Relaxed structures from a DFT study of a Si vacancy near the interface of SiO2 on 4H-SiC(11-20)

They can include metastable forms and reference structures, such as a clean host or a free molecule. Learned potentials proposed many of the starting structures, and made any amorphous part.

A periodic cell (C80H4O57Si105, charge +1, net moment 1 μB), relaxed in r2SCAN:
246
Lattice="10.6618 0 0 0 10.0772 0 0.455 0.5969 26.1351" pbc="T T T"
C 8.109 2.119 0.507
C 6.419 9.521 0.548
Si 2.806 0.162 0.604
C 2.827 2.081 0.577
Si 6.339 7.62 0.637
Si 8.124 0.218 0.682
Si 6.334 2.722 0.748
Si 4.57 5.187 0.706
C 4.55 7.077 0.654
C 10.053 7.224 0.728
C 1.088 9.515 0.739
Si 1.023 2.639 0.753
C 0.935 4.535 0.767
C 6.335 4.593 0.797
Si 9.922 5.356 0.768
Si 1.177 7.669 0.88
Si 5.441 0.156 2.104
Si 9.025 2.732 2.119
Si 0.133 0.182 2.207
C 5.464 2.036 2.242
Si 3.698 2.672 2.175
C 3.684 4.552 2.232
C 7.274 7.101 2.197
Si 3.719 7.712 2.242
Si 9.049 7.772 2.219
C 3.676 9.616 2.181
C 9.021 9.66 2.203
C 0.124 2.061 2.251
C 9.03 4.624 2.257
Si 1.909 5.164 2.279
Si 7.246 5.213 2.288
C 1.982 7.035 2.368
C 6.484 9.524 3.476
Si 2.815 0.182 3.727
C 2.795 2.063 3.733
C 8.144 2.092 3.712
Si 8.15 0.209 3.753
Si 1.011 2.683 3.786
Si 6.36 2.665 3.763
C 1.014 4.563 3.811
C 6.35 4.574 3.803
Si 4.573 5.19 3.776
Si 9.907 5.218 3.798
C 4.607 7.093 3.771
C 9.911 7.12 3.777
Si 1.035 7.722 3.818
Si 6.373 7.704 3.761
C 1.022 9.613 3.754
Si 0.138 0.175 5.307
C 0.13 2.065 5.325
C 5.47 2.251 5.328
Si 3.666 2.674 5.296
Si 9.019 2.704 5.29
C 3.68 4.577 5.318
C 9.018 4.587 5.328
Si 1.902 5.2 5.337
Si 7.24 5.205 5.333
C 1.907 7.092 5.348
C 7.25 7.106 5.306
Si 3.704 7.704 5.31
Si 9.022 7.739 5.313
C 3.49 9.54 5.3
C 9.014 9.631 5.294
Si 8.138 0.197 6.83
C 2.79 2.067 6.846
C 8.135 2.08 6.842
C 4.579 7.098 6.848
Si 6.347 7.719 6.835
Si 2.796 0.181 6.862
Si 1.013 2.692 6.868
Si 6.36 2.692 6.88
C 1.018 4.579 6.877
C 6.357 4.59 6.878
Si 4.575 5.203 6.858
Si 9.906 5.217 6.864
C 9.908 7.114 6.855
Si 1.025 7.732 6.873
C 1.007 9.621 6.859
C 6.43 9.569 6.995
Si 5.439 0.192 8.4
C 5.454 2.076 8.411
C 10.788 2.073 8.416
Si 3.677 2.697 8.385
Si 9.015 2.7 8.394
C 3.686 4.582 8.399
C 9.021 4.587 8.4
Si 1.911 5.215 8.41
Si 7.247 5.217 8.408
C 1.915 7.111 8.405
C 7.249 7.111 8.391
Si 3.691 7.731 8.384
Si 9.022 7.74 8.393
C 3.677 9.62 8.394
C 9.014 9.628 8.389
Si 10.789 10.26 8.405
C 2.784 2.067 9.916
C 8.117 2.075 9.935
C 6.357 4.585 9.947
Si 4.581 5.214 9.935
Si 9.914 5.219 9.933
C 4.587 7.107 9.91
C 9.918 7.114 9.929
Si 1.029 7.738 9.942
Si 6.362 7.737 9.925
C 1.009 9.63 9.945
C 6.342 9.627 9.941
Si 2.786 10.252 9.935
Si 8.119 10.257 9.93
Si 1.01 2.701 9.961
Si 6.342 2.698 9.951
C 1.027 4.586 9.953
Si 3.663 2.692 11.446
Si 3.701 7.722 11.443
C 5.44 2.074 11.498
C 10.77 2.09 11.527
Si 8.999 2.702 11.474
C 3.694 4.572 11.474
C 9.032 4.588 11.469
Si 1.926 5.22 11.49
Si 7.256 5.217 11.476
C 1.926 7.114 11.472
C 7.277 7.113 11.454
Si 9.048 7.744 11.471
C 3.674 9.612 11.473
C 9.004 9.631 11.467
Si 5.438 10.26 11.479
Si 10.779 10.267 11.491
C 2.735 2.044 12.931
C 4.647 7.047 12.915
C 8.078 2.054 13.013
Si 6.327 2.7 13.041
C 6.375 4.577 13.035
Si 4.596 5.17 13.017
Si 9.948 5.241 12.986
C 9.951 7.124 13.017
Si 6.385 7.744 12.97
Si 1.071 7.754 13.025
C 0.996 9.63 13.027
C 6.305 9.636 13.008
Si 2.762 10.242 13.007
Si 8.085 10.234 13.005
Si 1.012 2.737 13.079
C 1.08 4.632 13.064
Si 3.861 7.684 14.42
Si 3.552 2.613 14.455
Si 8.971 2.741 14.462
C 9.037 4.62 14.494
Si 7.29 5.306 14.514
C 2.076 7.221 14.546
C 7.26 7.164 14.518
Si 9.021 7.709 14.548
C 3.717 9.537 14.507
C 8.986 9.566 14.487
Si 10.696 10.226 14.534
C 5.355 2.041 14.604
C 10.717 2.045 14.605
C 3.724 4.508 14.605
Si 1.988 5.338 14.616
Si 5.463 10.217 14.606
H 8.496 9.944 15.392
H 2.868 2.093 15.655
O 0.961 5.065 15.844
O 4.759 7.262 15.754
O 3.062 9.49 15.823
O 5.481 2.698 15.882
O 6.437 4.999 15.875
Si 10.014 5.32 15.939
O 9.703 6.931 15.869
O 0.563 9.476 15.885
O 6.202 9.462 15.862
O 8.442 2.347 15.978
O 0.329 2.44 16.01
Si 4.979 4.305 16.009
Si 6.299 7.814 15.998
Si 1.782 8.414 15.984
Si 9.673 2.808 16.966
O 9.596 4.429 17.238
O 4.345 4.614 17.441
O 6.946 7.468 17.444
O 1.666 7.597 17.356
O 9.665 2.056 18.357
Si 7.176 8.116 18.93
Si 4.554 4.267 19.003
Si 1.745 7.783 18.96
O 8.624 8.858 18.968
O 5.87 9.054 19.147
O 3.327 8.018 19.213
O 3.999 2.797 19.278
O 6.125 4.306 19.35
O 0.65 8.918 19.35
O 3.711 10.416 19.621
O 1.407 6.465 19.845
Si 9.307 2.094 19.932
O 3.754 5.306 19.917
Si 4.419 9.013 19.856
Si 9.85 9.194 19.998
Si 3.296 1.732 20.239
O 1.706 1.984 20.239
O 7.755 2.428 20.175
O 7.203 7.078 20.16
O 9.69 0.642 20.478
Si 6.875 3.687 20.649
O 10.162 3.193 20.745
Si 2.467 5.692 20.809
Si 0.99 2.966 21.307
O 7.749 4.851 21.329
O 1.745 4.388 21.411
O 9.748 8.364 21.373
O 4.61 8.633 21.414
Si 7.185 6.335 21.597
O 5.789 3.262 21.746
O 3.71 1.779 21.798
O 3.023 6.602 22.035
O 5.667 6.34 22.174
Si 4.42 7.353 22.385
Si 4.999 2.204 22.652
O 8.124 6.984 22.744
O 1.015 2.28 22.786
Si 9.009 8.332 22.8
O 5.919 0.923 22.938
O 8.021 9.573 23.09
Si 7.211 0.655 23.866
O 8.09 2.021 23.911
O 4.425 7.885 23.909
O 4.545 2.875 24.041
O 10.052 3.776 24.04
O 10.149 8.267 23.956
Si 0.865 3.123 24.153
O 2.231 4.011 24.334
O 7.593 4.554 24.42
Si 8.652 3.302 24.723
Si 3.646 3.659 25.109
O 6.492 10.428 25.321
O 7.444 7.414 25.446
Si 3.967 8.348 25.37
Si 10.313 8.975 25.388
O 4.321 5.089 25.522
Si 7.768 5.792 25.483
O 0.98 9.954 25.519
O 3.882 9.989 25.475
O 9.165 10.115 25.504
O 0.762 2.448 25.63
H 6.021 2.86 25.725
O 9.376 5.653 25.67
O 2.478 7.743 25.699
H 1.918 5.529 26.033

A periodic cell (C80H4O57Si105, charge -1, net moment 1 μB), relaxed in r2SCAN:
246
Lattice="10.6618 0 0 0 10.0772 0 0.455 0.5969 26.1351" pbc="T T T"
C 8.106 2.115 0.512
Si 2.806 0.155 0.62
C 2.825 2.079 0.582
C 6.409 9.525 0.563
Si 8.117 0.209 0.698
Si 4.571 5.187 0.722
C 4.552 7.076 0.658
C 10.053 7.222 0.731
Si 6.344 7.624 0.652
C 1.091 9.515 0.745
Si 1.022 2.636 0.772
Si 6.33 2.72 0.766
C 0.935 4.532 0.774
C 6.335 4.59 0.807
Si 9.921 5.352 0.784
Si 1.177 7.67 0.888
Si 5.44 0.153 2.116
Si 9.022 2.728 2.138
Si 0.132 0.173 2.217
C 5.461 2.035 2.247
Si 3.699 2.669 2.192
C 3.683 4.552 2.237
C 7.276 7.093 2.2
Si 9.045 7.774 2.228
C 3.673 9.617 2.186
C 9.025 9.662 2.204
C 0.122 2.057 2.258
C 9.029 4.619 2.264
Si 1.911 5.164 2.292
Si 7.248 5.214 2.304
Si 3.72 7.716 2.256
C 1.982 7.035 2.37
C 6.473 9.533 3.483
C 2.792 2.064 3.737
C 8.138 2.089 3.716
Si 2.822 0.176 3.756
Si 8.136 0.203 3.755
Si 1.015 2.68 3.797
Si 6.342 2.65 3.796
C 1.013 4.563 3.816
C 6.351 4.569 3.805
Si 4.577 5.193 3.79
Si 9.907 5.216 3.807
C 4.608 7.095 3.775
C 9.912 7.119 3.779
Si 1.036 7.728 3.827
Si 6.373 7.718 3.762
C 1.023 9.615 3.754
Si 0.134 0.17 5.311
C 0.128 2.063 5.327
C 5.461 2.187 5.327
Si 3.696 2.66 5.3
Si 9.014 2.696 5.295
C 3.675 4.575 5.32
C 9.016 4.584 5.331
Si 1.909 5.206 5.341
Si 7.234 5.207 5.338
C 1.914 7.096 5.349
C 7.247 7.107 5.308
Si 3.71 7.741 5.314
Si 9.014 7.741 5.315
C 3.545 9.571 5.299
C 9.01 9.63 5.296
Si 2.811 0.174 6.837
Si 8.105 0.183 6.832
C 2.789 2.067 6.845
C 8.131 2.074 6.843
C 4.581 7.099 6.848
Si 6.346 7.753 6.837
Si 1.018 2.688 6.867
Si 6.341 2.669 6.853
C 1.017 4.577 6.877
C 6.356 4.581 6.879
Si 4.579 5.206 6.853
Si 9.906 5.216 6.863
C 9.907 7.112 6.855
Si 1.025 7.737 6.868
C 1.01 9.624 6.864
C 6.413 9.581 6.97
C 5.455 2.07 8.409
C 10.787 2.071 8.415
Si 3.681 2.688 8.377
Si 9.011 2.693 8.386
C 3.686 4.578 8.397
C 9.02 4.582 8.399
Si 1.913 5.213 8.405
Si 7.244 5.215 8.401
C 1.915 7.109 8.404
C 7.248 7.102 8.39
Si 3.694 7.734 8.375
Si 9.016 7.741 8.388
C 3.679 9.618 8.391
C 9.018 9.628 8.391
Si 5.455 10.254 8.371
Si 10.786 10.254 8.398
C 2.785 2.064 9.916
C 8.116 2.071 9.932
Si 6.338 2.691 9.942
C 6.356 4.58 9.946
Si 4.582 5.21 9.928
Si 9.913 5.215 9.925
C 4.587 7.103 9.908
C 9.919 7.111 9.928
Si 1.029 7.737 9.934
Si 6.363 7.739 9.915
C 1.012 9.628 9.945
C 6.336 9.626 9.947
Si 2.79 10.247 9.922
Si 8.114 10.25 9.919
Si 1.012 2.694 9.954
C 1.026 4.583 9.952
Si 3.665 2.684 11.442
Si 3.702 7.719 11.433
C 5.441 2.072 11.498
C 10.769 2.086 11.524
Si 8.998 2.696 11.466
C 3.693 4.568 11.472
C 9.031 4.585 11.465
Si 1.926 5.215 11.482
Si 7.253 5.214 11.469
C 1.926 7.11 11.47
C 7.276 7.11 11.453
Si 9.046 7.742 11.462
C 3.674 9.609 11.472
C 9.003 9.628 11.466
Si 5.44 10.257 11.47
Si 10.778 10.263 11.481
C 2.732 2.04 12.929
C 4.646 7.042 12.911
C 8.08 2.053 13.006
Si 6.326 2.693 13.048
C 6.375 4.577 13.032
Si 4.594 5.165 13.01
Si 9.945 5.236 12.976
C 9.95 7.119 13.014
Si 1.069 7.749 13.017
Si 6.381 7.746 12.96
C 0.994 9.625 13.025
C 6.302 9.636 13.01
Si 2.762 10.237 13
Si 8.081 10.232 12.996
Si 1.014 2.73 13.071
C 1.077 4.627 13.061
Si 8.968 2.736 14.45
Si 3.854 7.685 14.407
Si 3.563 2.599 14.45
C 9.033 4.616 14.49
Si 7.282 5.306 14.506
C 2.071 7.211 14.542
C 7.258 7.166 14.513
Si 9.018 7.708 14.536
C 3.718 9.527 14.496
C 8.984 9.563 14.482
Si 10.694 10.221 14.524
C 5.351 2.045 14.582
C 10.713 2.041 14.601
C 3.72 4.504 14.601
Si 1.987 5.331 14.607
Si 5.446 10.226 14.596
H 8.491 9.939 15.386
H 2.867 2.09 15.648
O 4.754 7.265 15.748
O 0.957 5.06 15.84
O 3.055 9.481 15.825
O 5.464 2.701 15.898
O 6.432 5.013 15.874
Si 10.01 5.318 15.924
O 9.697 6.929 15.867
O 0.556 9.47 15.882
O 6.192 9.47 15.859
O 8.438 2.348 15.975
O 0.328 2.432 16.014
Si 4.982 4.294 15.997
Si 6.291 7.821 15.98
Si 1.779 8.409 15.967
Si 9.67 2.811 16.954
O 9.595 4.431 17.233
O 4.351 4.629 17.436
O 6.937 7.483 17.438
O 1.658 7.6 17.353
O 9.653 2.068 18.355
Si 1.741 7.793 18.948
Si 7.171 8.122 18.92
Si 4.555 4.281 18.991
O 8.618 8.868 18.973
O 3.32 8.037 19.212
O 5.869 9.064 19.155
O 3.985 2.819 19.285
O 0.645 8.924 19.35
O 6.125 4.306 19.352
O 3.72 10.434 19.622
O 1.41 6.475 19.841
Si 9.308 2.106 19.929
O 3.763 5.327 19.908
Si 4.416 9.025 19.858
Si 9.847 9.202 20.001
O 7.199 7.081 20.148
Si 3.299 1.745 20.247
O 7.756 2.437 20.188
O 1.705 1.982 20.251
O 9.692 0.653 20.473
O 10.167 3.203 20.741
Si 6.871 3.695 20.656
Si 2.474 5.703 20.802
Si 0.992 2.972 21.314
O 7.745 4.864 21.325
O 1.754 4.393 21.394
O 9.752 8.379 21.378
O 4.599 8.644 21.416
Si 7.182 6.349 21.593
O 3.718 1.786 21.802
O 5.783 3.275 21.751
O 3.022 6.61 22.03
O 5.663 6.356 22.165
Si 4.416 7.366 22.394
Si 5.004 2.213 22.667
O 8.122 7.001 22.729
O 1.016 2.294 22.79
Si 9.009 8.349 22.809
O 5.931 0.937 22.934
O 8.021 9.591 23.079
Si 7.216 0.665 23.884
O 8.095 2.033 23.908
O 4.418 7.893 23.912
O 4.54 2.884 24.044
O 10.05 3.777 24.042
O 10.146 8.276 23.96
Si 0.865 3.132 24.169
O 2.236 4.013 24.33
O 7.6 4.562 24.424
Si 8.652 3.306 24.747
Si 3.644 3.659 25.131
O 6.488 10.437 25.318
O 7.443 7.412 25.448
Si 3.969 8.351 25.388
Si 10.308 8.978 25.405
O 4.324 5.091 25.526
Si 7.766 5.79 25.505
O 0.971 9.957 25.518
O 3.88 9.991 25.475
O 9.151 10.112 25.503
O 0.763 2.452 25.635
H 6.026 2.871 25.731
O 9.377 5.648 25.679
O 2.477 7.744 25.698
H 1.92 5.528 26.042

A periodic cell (C80H4O57Si105, net moment 2 μB), relaxed in r2SCAN:
246
Lattice="10.6618 0 0 0 10.0772 0 0.455 0.5969 26.1351" pbc="T T T"
C 8.111 2.114 0.51
Si 2.811 0.156 0.612
C 2.83 2.078 0.581
Si 6.346 7.622 0.646
C 6.417 9.522 0.562
Si 8.124 0.21 0.691
Si 4.575 5.186 0.714
C 4.555 7.075 0.657
C 10.057 7.221 0.73
C 1.096 9.512 0.744
Si 1.027 2.636 0.762
Si 6.335 2.719 0.756
C 0.938 4.531 0.771
C 6.338 4.589 0.802
Si 9.925 5.353 0.775
Si 1.181 7.668 0.882
Si 5.448 0.151 2.114
Si 9.028 2.728 2.126
Si 0.135 0.174 2.209
C 5.465 2.034 2.246
Si 3.703 2.669 2.182
C 3.687 4.551 2.235
C 7.278 7.094 2.199
Si 3.722 7.712 2.248
Si 9.049 7.772 2.222
C 3.679 9.616 2.186
C 9.03 9.659 2.204
C 0.126 2.056 2.254
C 9.033 4.618 2.26
Si 1.913 5.163 2.284
Si 7.253 5.215 2.293
C 1.985 7.034 2.369
C 6.476 9.533 3.498
Si 2.815 0.176 3.735
Si 8.145 0.202 3.748
C 2.797 2.062 3.735
C 8.145 2.088 3.714
Si 1.014 2.68 3.79
Si 6.362 2.663 3.768
C 1.016 4.561 3.813
C 6.353 4.572 3.804
Si 4.578 5.192 3.781
Si 9.91 5.215 3.801
C 4.61 7.094 3.774
C 9.913 7.118 3.778
Si 1.036 7.722 3.821
Si 6.377 7.714 3.757
C 1.025 9.612 3.755
Si 0.137 0.172 5.307
C 0.13 2.063 5.325
C 5.47 2.253 5.331
Si 3.669 2.673 5.299
Si 9.019 2.7 5.29
C 3.68 4.577 5.32
C 9.019 4.585 5.329
Si 1.904 5.201 5.34
Si 7.24 5.206 5.334
C 1.909 7.091 5.349
C 7.25 7.106 5.305
Si 3.703 7.71 5.311
Si 9.02 7.739 5.313
C 3.499 9.545 5.305
C 9.014 9.63 5.294
Si 8.136 0.194 6.828
C 2.79 2.066 6.846
C 8.134 2.078 6.842
C 4.579 7.098 6.848
Si 6.347 7.719 6.834
Si 2.792 0.177 6.858
Si 1.013 2.69 6.869
Si 6.359 2.692 6.88
C 1.018 4.577 6.877
C 6.358 4.591 6.879
Si 4.576 5.204 6.859
Si 9.906 5.216 6.865
C 9.907 7.112 6.855
Si 1.024 7.733 6.872
C 1.004 9.621 6.863
C 6.428 9.569 6.995
C 5.454 2.076 8.411
C 10.787 2.072 8.416
Si 3.676 2.695 8.385
Si 9.014 2.698 8.395
C 3.686 4.581 8.399
C 9.02 4.586 8.4
Si 1.91 5.214 8.41
Si 7.245 5.217 8.409
C 1.914 7.11 8.405
C 7.247 7.11 8.391
Si 3.691 7.731 8.383
Si 9.019 7.739 8.391
C 3.675 9.62 8.393
C 9.01 9.627 8.39
Si 5.437 10.268 8.398
Si 10.785 10.257 8.403
C 2.784 2.067 9.917
C 8.116 2.074 9.933
C 6.356 4.585 9.947
Si 4.58 5.212 9.936
Si 9.913 5.218 9.932
C 4.585 7.106 9.909
C 9.916 7.113 9.928
Si 1.027 7.737 9.94
Si 6.359 7.738 9.923
C 1.007 9.629 9.945
C 6.338 9.627 9.941
Si 2.784 10.251 9.933
Si 8.115 10.256 9.927
Si 1.01 2.698 9.962
Si 6.34 2.696 9.954
C 1.026 4.585 9.953
Si 3.663 2.689 11.45
Si 3.699 7.721 11.441
C 5.44 2.076 11.498
C 10.769 2.089 11.524
Si 8.999 2.7 11.474
C 3.692 4.571 11.473
C 9.03 4.588 11.467
Si 1.925 5.218 11.49
Si 7.252 5.216 11.477
C 1.923 7.112 11.471
C 7.274 7.114 11.453
Si 9.045 7.744 11.469
C 3.671 9.612 11.472
C 9 9.631 11.466
Si 5.435 10.261 11.477
Si 10.776 10.266 11.489
C 2.731 2.043 12.931
C 4.644 7.045 12.913
C 8.08 2.056 13.007
C 6.374 4.58 13.034
Si 4.592 5.168 13.018
Si 9.945 5.24 12.984
C 9.947 7.122 13.015
Si 6.379 7.747 12.967
Si 1.067 7.752 13.024
C 0.992 9.628 13.026
C 6.3 9.638 13.007
Si 2.758 10.241 13.007
Si 8.078 10.236 13.002
Si 1.013 2.733 13.078
Si 6.326 2.697 13.055
C 1.076 4.63 13.063
Si 3.852 7.688 14.413
Si 3.562 2.602 14.457
Si 8.968 2.739 14.456
C 9.032 4.619 14.493
Si 7.281 5.308 14.512
C 2.069 7.214 14.544
C 7.256 7.168 14.514
Si 9.015 7.71 14.542
C 3.715 9.53 14.498
C 8.982 9.566 14.483
Si 10.692 10.224 14.531
C 5.351 2.047 14.584
C 10.713 2.044 14.604
C 3.719 4.506 14.605
Si 1.986 5.334 14.614
Si 5.443 10.229 14.601
H 8.489 9.942 15.387
H 2.862 2.089 15.65
O 4.753 7.267 15.749
O 0.955 5.061 15.842
O 3.054 9.483 15.825
O 5.462 2.702 15.899
O 6.43 5.014 15.876
Si 10.009 5.32 15.932
O 9.696 6.931 15.867
O 0.554 9.47 15.883
O 6.193 9.471 15.856
O 8.438 2.348 15.976
O 0.327 2.436 16.014
Si 4.981 4.295 16.006
Si 6.29 7.823 15.987
Si 1.778 8.41 15.975
Si 9.669 2.81 16.96
O 9.591 4.431 17.236
O 4.348 4.628 17.441
O 6.938 7.483 17.439
O 1.659 7.597 17.355
O 9.658 2.064 18.357
Si 7.172 8.123 18.924
Si 4.556 4.273 18.996
Si 1.743 7.786 18.954
O 8.621 8.865 18.971
O 3.325 8.021 19.212
O 5.868 9.063 19.153
O 4.006 2.8 19.279
O 6.126 4.311 19.354
O 0.649 8.92 19.352
O 3.703 10.419 19.623
O 1.408 6.469 19.844
Si 9.307 2.1 19.931
O 3.754 5.305 19.919
Si 4.415 9.017 19.857
Si 9.849 9.199 19.999
Si 3.3 1.739 20.24
O 1.71 1.994 20.242
O 7.755 2.432 20.182
O 7.201 7.082 20.153
O 9.693 0.648 20.475
O 10.163 3.197 20.746
Si 6.874 3.692 20.652
Si 2.468 5.697 20.808
Si 0.991 2.971 21.311
O 7.749 4.859 21.327
O 1.742 4.396 21.413
O 9.749 8.373 21.376
O 4.604 8.639 21.415
Si 7.184 6.343 21.592
O 3.717 1.782 21.798
O 5.789 3.269 21.751
O 3.023 6.607 22.034
O 5.666 6.348 22.168
Si 4.419 7.359 22.388
Si 5.004 2.207 22.658
O 8.123 6.992 22.736
O 1.018 2.285 22.788
Si 9.009 8.34 22.805
O 5.926 0.928 22.939
O 8.021 9.58 23.09
Si 7.213 0.658 23.88
O 8.095 2.024 23.91
O 4.426 7.887 23.911
O 4.545 2.878 24.043
O 10.055 3.774 24.044
O 10.149 8.269 23.958
Si 0.868 3.124 24.16
O 2.236 4.01 24.334
O 7.599 4.556 24.423
Si 8.655 3.301 24.734
Si 3.648 3.658 25.119
O 6.491 10.439 25.325
O 7.446 7.411 25.449
Si 3.972 8.347 25.378
Si 10.315 8.975 25.396
O 4.325 5.088 25.525
Si 7.77 5.789 25.494
O 0.981 9.951 25.518
O 3.886 9.987 25.476
O 9.162 10.111 25.506
O 0.767 2.447 25.633
H 6.025 2.863 25.729
O 9.38 5.649 25.675
O 2.482 7.739 25.7
H 1.922 5.526 26.037

A periodic cell (C80H4O57Si105, charge -2, net moment 2 μB), relaxed in r2SCAN:
246
Lattice="10.6618 0 0 0 10.0772 0 0.455 0.5969 26.1351" pbc="T T T"
C 8.107 2.112 0.512
Si 2.816 0.151 0.624
C 2.827 2.079 0.582
C 6.394 9.532 0.566
Si 8.105 0.199 0.709
Si 4.575 5.188 0.727
C 4.555 7.076 0.661
C 10.056 7.221 0.732
Si 6.349 7.633 0.666
C 1.1 9.516 0.744
Si 1.026 2.635 0.78
Si 6.328 2.715 0.769
C 0.936 4.53 0.776
C 6.335 4.585 0.808
Si 9.921 5.352 0.791
Si 1.179 7.672 0.889
Si 9.022 2.721 2.144
Si 5.464 0.137 2.168
Si 0.13 0.167 2.216
C 5.46 2.037 2.242
Si 3.707 2.667 2.193
C 3.683 4.552 2.239
C 7.278 7.081 2.201
Si 9.036 7.778 2.231
C 3.672 9.617 2.184
C 9.036 9.663 2.202
C 0.125 2.053 2.26
C 9.033 4.612 2.265
Si 1.913 5.165 2.295
Si 7.252 5.219 2.306
Si 3.722 7.721 2.262
C 1.98 7.034 2.371
C 6.412 9.583 3.55
Si 2.819 0.171 3.746
Si 8.07 0.177 3.741
C 2.793 2.062 3.737
C 8.138 2.083 3.712
Si 6.349 2.646 3.782
Si 1.014 2.677 3.797
C 1.013 4.56 3.819
C 6.352 4.569 3.805
Si 4.585 5.203 3.787
Si 9.905 5.216 3.808
C 4.613 7.099 3.774
C 9.91 7.117 3.78
Si 1.031 7.727 3.827
Si 6.372 7.795 3.752
C 1.02 9.614 3.757
Si 0.115 0.165 5.307
C 0.126 2.061 5.329
C 5.46 2.236 5.328
Si 3.683 2.67 5.298
Si 9.006 2.688 5.289
C 3.677 4.58 5.321
C 9.013 4.582 5.332
Si 1.909 5.207 5.34
Si 7.231 5.223 5.334
C 7.24 7.119 5.305
Si 3.714 7.734 5.31
Si 9.002 7.748 5.312
C 3.512 9.559 5.301
C 8.997 9.63 5.294
C 1.912 7.094 5.351
Si 2.807 0.172 6.845
Si 8.07 0.166 6.831
C 2.789 2.066 6.848
C 8.13 2.07 6.845
Si 6.348 7.794 6.835
Si 1.015 2.685 6.865
Si 6.349 2.672 6.863
C 1.016 4.575 6.878
C 6.358 4.584 6.882
Si 4.584 5.213 6.853
Si 9.903 5.215 6.859
C 4.583 7.103 6.85
C 9.906 7.111 6.857
Si 1.021 7.736 6.866
C 1.006 9.623 6.865
C 6.388 9.6 6.962
C 5.457 2.068 8.416
C 10.787 2.068 8.418
Si 3.687 2.687 8.377
Si 9.009 2.688 8.38
C 3.687 4.577 8.399
C 9.021 4.578 8.401
Si 1.914 5.212 8.401
Si 7.245 5.22 8.399
C 1.915 7.107 8.406
C 7.249 7.099 8.394
Si 3.695 7.735 8.37
Si 9.012 7.743 8.385
C 3.68 9.618 8.398
C 9.022 9.628 8.394
Si 5.474 10.241 8.36
Si 10.782 10.249 8.397
C 2.787 2.062 9.919
C 8.117 2.068 9.935
Si 6.339 2.688 9.941
C 6.358 4.578 9.95
Si 4.584 5.21 9.924
Si 9.913 5.214 9.921
C 4.588 7.103 9.91
C 9.921 7.109 9.931
Si 1.029 7.736 9.931
Si 6.366 7.742 9.91
Si 2.794 10.244 9.922
Si 8.112 10.245 9.915
Si 1.014 2.692 9.951
C 1.028 4.581 9.954
C 1.015 9.627 9.95
C 6.335 9.627 9.965
Si 3.667 2.683 11.441
Si 3.704 7.719 11.43
C 5.441 2.071 11.504
C 10.77 2.084 11.526
Si 8.999 2.694 11.462
C 3.694 4.567 11.473
C 9.032 4.583 11.467
Si 1.928 5.214 11.479
Si 7.254 5.213 11.466
C 1.928 7.108 11.472
C 7.277 7.109 11.458
Si 9.047 7.741 11.459
C 3.676 9.608 11.478
C 9.005 9.627 11.47
Si 5.443 10.254 11.474
Si 10.78 10.261 11.479
C 2.732 2.039 12.932
C 4.648 7.041 12.914
C 8.081 2.051 13.008
Si 6.326 2.692 13.048
C 6.377 4.575 13.035
Si 4.596 5.164 13.007
Si 9.947 5.235 12.973
C 9.952 7.117 13.017
Si 1.071 7.748 13.014
Si 6.383 7.746 12.959
C 0.996 9.624 13.028
C 6.304 9.635 13.021
Si 2.764 10.235 13
Si 8.082 10.23 12.995
Si 1.015 2.728 13.069
C 1.078 4.626 13.062
Si 3.564 2.598 14.449
Si 8.969 2.735 14.448
Si 3.857 7.685 14.406
C 9.034 4.615 14.491
Si 7.282 5.305 14.505
C 2.073 7.21 14.543
C 7.26 7.165 14.516
Si 9.02 7.707 14.534
C 3.72 9.526 14.499
C 8.986 9.562 14.485
Si 10.695 10.219 14.524
C 5.352 2.044 14.585
C 10.713 2.039 14.602
C 3.721 4.503 14.602
Si 1.988 5.329 14.604
Si 5.449 10.225 14.598
H 8.493 9.937 15.389
H 2.87 2.093 15.651
O 0.959 5.06 15.841
O 4.755 7.266 15.751
O 3.057 9.48 15.83
O 5.466 2.701 15.902
O 6.433 5.014 15.876
Si 10.012 5.318 15.921
O 9.698 6.929 15.87
O 0.558 9.47 15.885
O 6.191 9.47 15.868
O 8.439 2.349 15.976
O 0.328 2.431 16.018
Si 4.983 4.293 15.995
Si 6.293 7.822 15.98
Si 1.781 8.408 15.964
Si 9.67 2.812 16.953
O 9.598 4.433 17.234
O 4.352 4.629 17.436
O 6.938 7.485 17.441
O 1.661 7.599 17.352
O 9.65 2.073 18.357
Si 1.745 7.795 18.947
Si 7.173 8.124 18.921
Si 4.559 4.28 18.989
O 8.621 8.869 18.976
O 3.325 8.04 19.209
O 5.872 9.069 19.158
O 3.99 2.818 19.285
O 6.13 4.306 19.347
O 0.648 8.927 19.347
O 3.72 10.436 19.618
O 1.416 6.477 19.838
Si 9.309 2.11 19.932
O 3.766 5.327 19.906
Si 4.418 9.028 19.861
Si 9.851 9.203 20.004
O 7.2 7.08 20.145
O 7.758 2.441 20.193
Si 3.304 1.746 20.25
O 1.71 1.985 20.253
O 9.695 0.655 20.47
O 10.172 3.205 20.74
Si 6.87 3.699 20.659
Si 2.479 5.705 20.801
Si 0.996 2.973 21.32
O 7.746 4.869 21.323
O 1.756 4.396 21.388
O 9.764 8.378 21.377
O 4.598 8.647 21.416
Si 7.184 6.355 21.595
O 5.771 3.288 21.742
O 3.725 1.782 21.802
O 3.026 6.615 22.025
O 5.664 6.362 22.16
Si 4.418 7.371 22.402
Si 5.01 2.216 22.67
O 8.127 7.012 22.721
O 1.02 2.297 22.793
Si 9.017 8.357 22.812
O 5.952 0.949 22.914
O 8.033 9.605 23.054
Si 7.229 0.67 23.884
O 8.102 2.042 23.9
O 4.418 7.895 23.914
O 4.539 2.887 24.04
O 10.054 3.778 24.041
O 10.15 8.283 23.961
Si 0.868 3.136 24.177
O 2.242 4.013 24.325
O 7.607 4.569 24.422
Si 8.655 3.309 24.759
Si 3.648 3.659 25.14
O 6.491 10.424 25.295
O 7.439 7.412 25.447
Si 3.975 8.353 25.399
Si 10.304 8.982 25.416
O 4.327 5.092 25.525
Si 7.766 5.793 25.516
O 0.966 9.96 25.518
O 3.884 9.992 25.468
O 9.141 10.11 25.499
O 0.767 2.454 25.638
H 6.034 2.87 25.724
O 9.379 5.647 25.682
O 2.481 7.746 25.696
H 1.923 5.529 26.047
